Relaxed crystal structures

HgCdAs4 (C2221), relaxed in r2SCAN+rVV10:
{"group": "C222_1", "cell": {"a": 11.258, "b": 11.313, "c": 4.716}, "sites": [["Hg", "4b", 0, 0.1927, 0.25], ["Cd", "4a", 0.2734, 0, 0], ["As", "8c", 0.1463, 0.3413, 0.8677], ["As", "8c", 0.1649, 0.1529, 0.6205]]}

HgCdAs2P2 (C2221), relaxed in r2SCAN+rVV10:
{"group": "C222_1", "cell": {"a": 10.975, "b": 11.147, "c": 4.563}, "sites": [["Hg", "4b", 0, 0.1868, 0.25], ["Cd", "4a", 0.2473, 0, 0], ["As", "8c", 0.1487, 0.342, 0.8634], ["P", "8c", 0.167, 0.1602, 0.614]]}

HgCdP4 (C2221), relaxed in r2SCAN+rVV10:
{"group": "C222_1", "cell": {"a": 10.821, "b": 10.896, "c": 4.484}, "sites": [["Hg", "4b", 0, 0.2015, 0.25], ["Cd", "4a", 0.2645, 0, 0], ["P", "8c", 0.1552, 0.335, 0.8636], ["P", "8c", 0.1702, 0.1612, 0.6133]]}

Hg3Cd2ZnP12 (C2221), relaxed in r2SCAN+rVV10:
{"group": "C222_1", "cell": {"a": 10.83, "b": 10.702, "c": 13.32}, "sites": [["Zn", "4a", 0.2599, 0, 0], ["Cd", "8c", 0.2658, -0.0007, 0.3358], ["Hg", "4b", 0, 0.8157, 0.25], ["Hg", "8c", -0.0021, 0.1984, 0.0856], ["P", "8c", 0.1564, 0.3346, 0.2871], ["P", "8c", 0.158, 0.3465, 0.6152], ["P", "8c", 0.152, 0.3336, 0.9553], ["P", "8c", 0.1705, 0.1568, 0.2042], ["P", "8c", 0.172, 0.1658, 0.5371], ["P", "8c", 0.1709, 0.1556, 0.874]]}

HgCdAsP3 (C2), relaxed in r2SCAN+rVV10:
{"group": "C2", "cell": {"a": 10.895, "b": 11.021, "c": 4.527, "beta": 90.11}, "sites": [["Hg", "2a", 0, 0.186, 0], ["Hg", "2b", 0, 0.7966, 0.5], ["Cd", "4c", 0.2558, 0.0044, 0.7565], ["As", "4c", 0.1476, 0.3442, 0.6144], ["P", "4c", 0.1565, 0.6671, 0.8866], ["P", "4c", 0.1703, 0.162, 0.3594], ["P", "4c", 0.1667, 0.8401, 0.1316]]}

HgCdAs2P2 (C2), relaxed in r2SCAN+rVV10:
{"group": "C2", "cell": {"a": 4.616, "b": 11.078, "c": 5.819, "beta": 109.06}, "sites": [["Hg", "2a", 0, 0, 0], ["Cd", "2b", 0, 0.3117, 0.5], ["As", "4c", 0.0305, 0.6628, 0.2981], ["P", "4c", 0.2064, 0.9816, 0.6627]]}

HgCdP4 (C2), relaxed in r2SCAN+rVV10:
{"group": "C2", "cell": {"a": 4.502, "b": 10.868, "c": 5.788, "beta": 110.12}, "sites": [["Hg", "2a", 0, 0, 0], ["Cd", "2b", 0, 0.2853, 0.5], ["P", "4c", 0.0323, 0.6331, 0.3193], ["P", "4c", 0.2127, 0.959, 0.6665]]}

HgCdAs2P2 (C222), relaxed in r2SCAN+rVV10:
{"group": "C222", "cell": {"a": 10.958, "b": 4.579, "c": 11.095}, "sites": [["Cd", "2a", 0, 0, 0], ["Cd", "2c", 0.5, 0, 0.5], ["Hg", "4k", 0.25, 0.25, 0.3006], ["As", "8l", 0.099, 0.6222, 0.159], ["P", "8l", 0.4145, 0.6241, 0.3405]]}

HgCdAs2P2 (Pc), relaxed in r2SCAN+rVV10:
{"group": "Pc", "cell": {"a": 5.32, "b": 5.575, "c": 10.019, "beta": 90.09}, "sites": [["Cd", "2a", 0.2606, 0.8652, 0.1529], ["Hg", "2a", 0.773, 0.6081, 0.817], ["P", "2a", 0.6008, 0.1863, 0.1172], ["P", "2a", 0.1062, 0.3056, 0.8717], ["As", "2a", 0.9046, 0.0043, 0.9837], ["As", "2a", 0.4179, 0.4918, -0.0013]]}
